Relaxed structures from a DFT study of NiO(tmeda) adsorbed on Ni(111)

They can include metastable forms and reference structures, such as a clean host or a free molecule. Learned potentials proposed many of the starting structures, and made any amorphous part.

A slab (C6H16N2Ni101O, net moment 64 μB), relaxed in rev-vdW-DF2 with the first 50 atoms held:
126
Lattice="12.3637 0 0 -6.1818 10.7072 0 0 0 25" pbc="T T F"
Ni 0 0 6
Ni 2.473 0 6
Ni 4.946 0 6
Ni 7.418 0 6
Ni 9.891 0 6
Ni -1.236 2.141 6
Ni 1.236 2.141 6
Ni 3.709 2.141 6
Ni 6.182 2.141 6
Ni 8.655 2.141 6
Ni -2.473 4.283 6
Ni 0 4.283 6
Ni 2.473 4.283 6
Ni 4.946 4.283 6
Ni 7.418 4.283 6
Ni -3.709 6.424 6
Ni -1.236 6.424 6
Ni 1.236 6.424 6
Ni 3.709 6.424 6
Ni 6.182 6.424 6
Ni -4.946 8.566 6
Ni -2.473 8.566 6
Ni 0 8.566 6
Ni 2.473 8.566 6
Ni 4.946 8.566 6
Ni 0 1.428 8.019
Ni 2.473 1.428 8.019
Ni 4.946 1.428 8.019
Ni 7.418 1.428 8.019
Ni 9.891 1.428 8.019
Ni -1.236 3.569 8.019
Ni 1.236 3.569 8.019
Ni 3.709 3.569 8.019
Ni 6.182 3.569 8.019
Ni 8.655 3.569 8.019
Ni -2.473 5.71 8.019
Ni 0 5.71 8.019
Ni 2.473 5.71 8.019
Ni 4.946 5.71 8.019
Ni 7.418 5.71 8.019
Ni -3.709 7.852 8.019
Ni -1.236 7.852 8.019
Ni 1.236 7.852 8.019
Ni 3.709 7.852 8.019
Ni 6.182 7.852 8.019
Ni -4.946 9.993 8.019
Ni -2.473 9.993 8.019
Ni 0 9.993 8.019
Ni 2.473 9.993 8.019
Ni 4.946 9.993 8.019
Ni 1.238 0.711 10.027
Ni 3.712 0.71 10.029
Ni 6.183 0.713 10.031
Ni 8.653 0.712 10.03
Ni 11.127 0.71 10.028
Ni 9.89 2.849 10.028
Ni 0.001 2.853 10.035
Ni 2.475 2.853 10.035
Ni 4.949 2.852 10.031
Ni -1.232 4.998 10.028
Ni 1.238 4.997 10.033
Ni 3.709 4.998 10.031
Ni 6.183 5.002 10.043
Ni 8.655 4.998 10.034
Ni -2.475 7.132 10.04
Ni 0.002 7.14 10.03
Ni 2.474 7.14 10.031
Ni 4.952 7.131 10.048
Ni 7.417 7.138 10.036
Ni -3.713 9.27 10.042
Ni -1.24 9.275 10.037
Ni 1.236 9.279 10.033
Ni 3.713 9.276 10.034
Ni 6.186 9.27 10.038
Ni 7.418 2.869 10.059
Ni -0.004 0.007 12.013
Ni 2.474 0.008 12.018
Ni 4.944 -0.001 12.033
Ni 9.886 0.002 12.03
Ni 1.235 2.14 12.035
Ni 3.701 2.131 12.036
Ni 6.173 2.128 12.034
Ni 8.658 2.127 12.033
Ni 11.132 2.131 12.034
Ni -2.425 4.25 12.006
Ni 0.009 4.279 12.035
Ni 2.46 4.279 12.035
Ni 4.896 4.253 12.015
Ni -1.213 6.426 12.026
Ni 1.234 6.425 12.033
Ni 3.682 6.426 12.029
Ni -2.465 8.573 12.04
Ni 0.002 8.569 12.037
Ni 2.463 8.57 12.035
Ni 4.927 8.579 12.032
Ni 1.233 10.704 12.034
Ni 7.419 4.231 12.101
Ni -3.641 6.442 12.062
Ni 6.112 6.452 12.101
Ni -4.948 8.604 12.085
O 7.424 5.769 13.238
Ni 7.534 7.314 14.206
H -5.884 10.372 14.311
H -3.565 10.18 14.425
H 8.992 4.584 14.807
H 5.398 9.263 15.195
H 6.666 4.613 15.274
H -2.316 5.918 15.333
C 6.34 9.823 15.254
N -4.889 8.883 15.445
C -3.626 9.665 15.396
H -2.754 9.004 15.474
C 9.199 5.286 15.626
N 8.008 6.127 15.86
C 6.842 5.263 16.14
H -6.06 10.547 16.09
H -3.611 10.413 16.211
H 5.942 5.871 16.301
H 9.455 4.715 16.539
C 7.315 8.266 16.796
H -3.067 7.415 16.893
H 6.267 7.941 16.885
H 7.031 4.643 17.038
C 8.249 7.087 16.956
H -4.867 9.026 17.578
H 8.111 6.608 17.945

A slab (C6H16N2Ni101O, net moment 64.1 μB), relaxed in rev-vdW-DF2 with the first 50 atoms held:
126
Lattice="12.3637 0 0 -6.1818 10.7072 0 0 0 25" pbc="T T F"
Ni 0 0 6
Ni 2.473 0 6
Ni 4.946 0 6
Ni 7.418 0 6
Ni 9.891 0 6
Ni -1.236 2.141 6
Ni 1.236 2.141 6
Ni 3.709 2.141 6
Ni 6.182 2.141 6
Ni 8.655 2.141 6
Ni -2.473 4.283 6
Ni 0 4.283 6
Ni 2.473 4.283 6
Ni 4.946 4.283 6
Ni 7.418 4.283 6
Ni -3.709 6.424 6
Ni -1.236 6.424 6
Ni 1.236 6.424 6
Ni 3.709 6.424 6
Ni 6.182 6.424 6
Ni -4.946 8.566 6
Ni -2.473 8.566 6
Ni 0 8.566 6
Ni 2.473 8.566 6
Ni 4.946 8.566 6
Ni 0 1.428 8.019
Ni 2.473 1.428 8.019
Ni 4.946 1.428 8.019
Ni 7.418 1.428 8.019
Ni 9.891 1.428 8.019
Ni -1.236 3.569 8.019
Ni 1.236 3.569 8.019
Ni 3.709 3.569 8.019
Ni 6.182 3.569 8.019
Ni 8.655 3.569 8.019
Ni -2.473 5.71 8.019
Ni 0 5.71 8.019
Ni 2.473 5.71 8.019
Ni 4.946 5.71 8.019
Ni 7.418 5.71 8.019
Ni -3.709 7.852 8.019
Ni -1.236 7.852 8.019
Ni 1.236 7.852 8.019
Ni 3.709 7.852 8.019
Ni 6.182 7.852 8.019
Ni -4.946 9.993 8.019
Ni -2.473 9.993 8.019
Ni 0 9.993 8.019
Ni 2.473 9.993 8.019
Ni 4.946 9.993 8.019
Ni 1.24 0.718 10.041
Ni 3.71 0.709 10.028
Ni 6.184 0.714 10.035
Ni 8.657 0.714 10.026
Ni 11.133 0.722 10.041
Ni -0.001 2.857 10.036
Ni 2.471 2.854 10.034
Ni 4.95 2.859 10.028
Ni 7.421 2.858 10.027
Ni 9.9 2.856 10.036
Ni -1.227 4.994 10.049
Ni 1.232 4.992 10.044
Ni 6.181 4.999 10.03
Ni 8.659 4.996 10.034
Ni -2.473 7.136 10.031
Ni -0.002 7.137 10.031
Ni 2.477 7.137 10.031
Ni 4.946 7.137 10.032
Ni 7.418 7.138 10.033
Ni -3.71 9.277 10.03
Ni -1.236 9.278 10.033
Ni 1.239 9.279 10.035
Ni 3.714 9.279 10.029
Ni 6.184 9.285 10.037
Ni 3.696 4.989 10.059
Ni 7.418 0.002 12.035
Ni 3.761 2.116 12.006
Ni 6.192 2.143 12.034
Ni 8.645 2.142 12.012
Ni 4.958 4.287 12.033
Ni 7.413 4.287 12.029
Ni 9.869 4.293 12.03
Ni -1.251 6.446 12.03
Ni 3.716 6.437 12.034
Ni 6.182 6.429 12.034
Ni 8.646 6.431 12.035
Ni 1.237 6.481 12.015
Ni -2.475 8.568 12.033
Ni -0.004 8.578 12.035
Ni 2.477 8.578 12.035
Ni 4.944 8.567 12.033
Ni 7.416 8.563 12.037
Ni -3.699 10.686 12.025
Ni -1.229 10.701 12.035
Ni 3.702 10.702 12.017
Ni 6.179 10.697 12.041
Ni 1.253 2.074 12.062
Ni 11.09 2.125 12.081
Ni -0.059 4.328 12.105
Ni 2.515 4.306 12.105
O 1.186 3.531 13.245
Ni -0.108 2.662 14.201
H 9.057 2.208 14.313
H 10.27 0.219 14.396
H 2.987 2.623 14.784
H 9.563 3.656 15.222
H 2.305 1.06 15.295
C 9.488 2.562 15.261
H 1.888 4.663 15.307
H 11.693 0.009 15.43
C 10.71 0.491 15.367
N 10.839 1.97 15.438
C 2.469 2.102 15.601
N 1.171 2.759 15.853
H 8.828 2.253 16.094
H 10.055 0.128 16.182
C 1.396 4.187 16.164
H 0.441 4.698 16.338
H 3.102 2.133 16.508
H 0.627 0.996 16.845
C -1.04 2.367 16.794
C 0.437 2.075 16.937
H -1.231 3.444 16.907
H 2.035 4.289 17.062
H 10.738 1.841 17.57
H 0.806 2.393 17.931

A slab (C6H16N2Ni101O, net moment 63.8 μB), relaxed in rev-vdW-DF2 with the first 50 atoms held:
126
Lattice="12.3637 0 0 -6.1818 10.7072 0 0 0 25" pbc="T T F"
Ni 0 0 6
Ni 2.473 0 6
Ni 4.946 0 6
Ni 7.418 0 6
Ni 9.891 0 6
Ni -1.236 2.141 6
Ni 1.236 2.141 6
Ni 3.709 2.141 6
Ni 6.182 2.141 6
Ni 8.655 2.141 6
Ni -2.473 4.283 6
Ni 0 4.283 6
Ni 2.473 4.283 6
Ni 4.946 4.283 6
Ni 7.418 4.283 6
Ni -3.709 6.424 6
Ni -1.236 6.424 6
Ni 1.236 6.424 6
Ni 3.709 6.424 6
Ni 6.182 6.424 6
Ni -4.946 8.566 6
Ni -2.473 8.566 6
Ni 0 8.566 6
Ni 2.473 8.566 6
Ni 4.946 8.566 6
Ni 0 1.428 8.019
Ni 2.473 1.428 8.019
Ni 4.946 1.428 8.019
Ni 7.418 1.428 8.019
Ni 9.891 1.428 8.019
Ni -1.236 3.569 8.019
Ni 1.236 3.569 8.019
Ni 3.709 3.569 8.019
Ni 6.182 3.569 8.019
Ni 8.655 3.569 8.019
Ni -2.473 5.71 8.019
Ni 0 5.71 8.019
Ni 2.473 5.71 8.019
Ni 4.946 5.71 8.019
Ni 7.418 5.71 8.019
Ni -3.709 7.852 8.019
Ni -1.236 7.852 8.019
Ni 1.236 7.852 8.019
Ni 3.709 7.852 8.019
Ni 6.182 7.852 8.019
Ni -4.946 9.993 8.019
Ni -2.473 9.993 8.019
Ni 0 9.993 8.019
Ni 2.473 9.993 8.019
Ni 4.946 9.993 8.019
Ni 1.229 0.715 10.038
Ni 3.708 0.717 10.028
Ni 6.179 0.717 10.028
Ni 8.656 0.713 10.033
Ni 11.129 0.714 10.035
Ni -0.008 2.852 10.049
Ni 2.469 2.854 10.034
Ni 4.947 2.857 10.031
Ni 9.895 2.851 10.043
Ni -1.233 4.996 10.031
Ni 1.238 4.994 10.031
Ni 3.71 4.997 10.033
Ni 6.182 4.995 10.032
Ni 8.652 4.995 10.031
Ni -2.473 7.137 10.035
Ni 0.002 7.136 10.033
Ni 2.475 7.135 10.03
Ni 4.945 7.143 10.036
Ni 7.416 7.137 10.028
Ni -3.71 9.28 10.027
Ni -1.237 9.28 10.035
Ni 1.237 9.275 10.028
Ni 3.706 9.283 10.04
Ni 6.177 9.287 10.041
Ni 7.432 2.848 10.058
Ni 2.477 0.001 12.013
Ni 4.93 0.001 12.034
Ni 3.709 2.145 12.03
Ni 6.164 2.144 12.033
Ni 1.254 2.152 12.033
Ni -2.476 4.339 12.016
Ni 0.011 4.305 12.031
Ni 2.476 4.289 12.036
Ni 4.94 4.287 12.034
Ni 7.408 4.296 12.033
Ni -1.238 6.436 12.036
Ni 1.233 6.426 12.035
Ni 3.706 6.421 12.037
Ni 6.178 6.426 12.031
Ni 8.646 6.436 12.035
Ni 2.457 8.544 12.026
Ni -2.477 8.567 12.035
Ni -0.013 8.559 12.036
Ni 4.942 8.555 12.04
Ni 7.419 8.56 12.016
Ni 1.179 10.681 12.007
Ni -1.182 2.188 12.103
Ni 8.606 2.163 12.102
Ni 3.682 10.637 12.059
Ni -6.151 10.692 12.082
O 9.949 1.386 13.238
Ni 11.216 0.495 14.204
H -4.159 10.563 14.312
H 6.869 8.657 14.413
H 8.12 0.61 14.794
H 1.607 1.345 15.203
C 1.615 0.248 15.257
H 9.317 2.599 15.282
H 2.554 9.728 15.309
C 6.45 8.964 15.383
N -5.951 10.449 15.441
H 5.439 8.544 15.454
C 8.619 0.071 15.61
N 9.946 0.671 15.853
C 9.787 2.112 16.145
H -3.926 10.618 16.093
H 7.085 8.569 16.199
H 10.766 2.58 16.313
H 7.993 0.132 16.521
C 12.138 0.182 16.793
H 0.023 1.249 16.891
H 4.22 9.607 16.874
C 4.466 10.676 16.946
H 9.154 2.254 17.042
H -5.846 10.343 17.574
H 10.3 0.322 17.936

A slab (C6H16N2Ni101O, net moment 63.8 μB), relaxed in rev-vdW-DF2 with the first 50 atoms held:
126
Lattice="12.3637 0 0 -6.1818 10.7072 0 0 0 25" pbc="T T F"
Ni 0 0 6
Ni 2.473 0 6
Ni 4.946 0 6
Ni 7.418 0 6
Ni 9.891 0 6
Ni -1.236 2.141 6
Ni 1.236 2.141 6
Ni 3.709 2.141 6
Ni 6.182 2.141 6
Ni 8.655 2.141 6
Ni -2.473 4.283 6
Ni 0 4.283 6
Ni 2.473 4.283 6
Ni 4.946 4.283 6
Ni 7.418 4.283 6
Ni -3.709 6.424 6
Ni -1.236 6.424 6
Ni 1.236 6.424 6
Ni 3.709 6.424 6
Ni 6.182 6.424 6
Ni -4.946 8.566 6
Ni -2.473 8.566 6
Ni 0 8.566 6
Ni 2.473 8.566 6
Ni 4.946 8.566 6
Ni 0 1.428 8.019
Ni 2.473 1.428 8.019
Ni 4.946 1.428 8.019
Ni 7.418 1.428 8.019
Ni 9.891 1.428 8.019
Ni -1.236 3.569 8.019
Ni 1.236 3.569 8.019
Ni 3.709 3.569 8.019
Ni 6.182 3.569 8.019
Ni 8.655 3.569 8.019
Ni -2.473 5.71 8.019
Ni 0 5.71 8.019
Ni 2.473 5.71 8.019
Ni 4.946 5.71 8.019
Ni 7.418 5.71 8.019
Ni -3.709 7.852 8.019
Ni -1.236 7.852 8.019
Ni 1.236 7.852 8.019
Ni 3.709 7.852 8.019
Ni 6.182 7.852 8.019
Ni -4.946 9.993 8.019
Ni -2.473 9.993 8.019
Ni 0 9.993 8.019
Ni 2.473 9.993 8.019
Ni 4.946 9.993 8.019
Ni 1.236 0.72 10.036
Ni 3.707 0.714 10.029
Ni 6.182 0.713 10.035
Ni 8.656 0.713 10.033
Ni 11.13 0.711 10.03
Ni -0.002 2.86 10.041
Ni 2.469 2.864 10.042
Ni 4.944 2.855 10.027
Ni 7.418 2.856 10.035
Ni 9.892 2.851 10.029
Ni -1.234 4.996 10.034
Ni 1.239 4.998 10.036
Ni 3.702 4.998 10.037
Ni 6.182 5 10.027
Ni 8.653 5.001 10.028
Ni 0.004 7.135 10.042
Ni 2.465 7.136 10.048
Ni 4.942 7.137 10.034
Ni 7.42 7.141 10.03
Ni -3.709 9.279 10.032
Ni -1.239 9.279 10.031
Ni 1.24 9.28 10.031
Ni 3.711 9.278 10.031
Ni 6.183 9.28 10.033
Ni -2.459 7.131 10.058
Ni 2.469 0.002 12.032
Ni 4.937 0.013 12.035
Ni 7.417 0.013 12.036
Ni 9.889 0.003 12.035
Ni 1.234 2.13 12.04
Ni 3.71 2.137 12.018
Ni 6.178 2.144 12.035
Ni 8.643 2.136 12.036
Ni 11.112 2.121 12.027
Ni 4.951 4.284 12.012
Ni 7.403 4.285 12.034
Ni 9.835 4.257 12.008
Ni 3.726 6.436 12.031
Ni 6.182 6.429 12.029
Ni 8.637 6.428 12.032
Ni -2.484 8.58 12.033
Ni -0.004 8.624 12.015
Ni 2.484 8.589 12.031
Ni 4.949 8.573 12.035
Ni 7.413 8.57 12.034
Ni 6.179 10.704 12.037
Ni -0.024 4.214 12.064
Ni 2.505 4.269 12.081
Ni -1.286 6.448 12.101
Ni 1.291 6.474 12.099
O 0.056 5.674 13.237
Ni 1.356 4.838 14.206
H 4.55 4.349 14.312
H 3.307 2.382 14.429
H -1.74 4.83 14.8
H 4.067 5.82 15.197
H -1.057 3.272 15.324
C 4.126 4.726 15.255
H -0.626 6.871 15.274
C 2.875 2.674 15.398
N 2.768 4.156 15.445
H 1.885 2.208 15.473
C -1.218 4.318 15.618
N 0.082 4.975 15.856
H 4.785 4.423 16.091
C -0.136 6.409 16.139
H 3.528 2.314 16.215
H 0.823 6.919 16.303
H -1.845 4.358 16.53
C 2.294 4.585 16.796
H 0.615 3.23 16.886
H 2.496 5.662 16.886
C 0.815 4.309 16.952
H -0.774 6.531 17.036
H 2.879 4.068 17.58
H 0.453 4.653 17.94
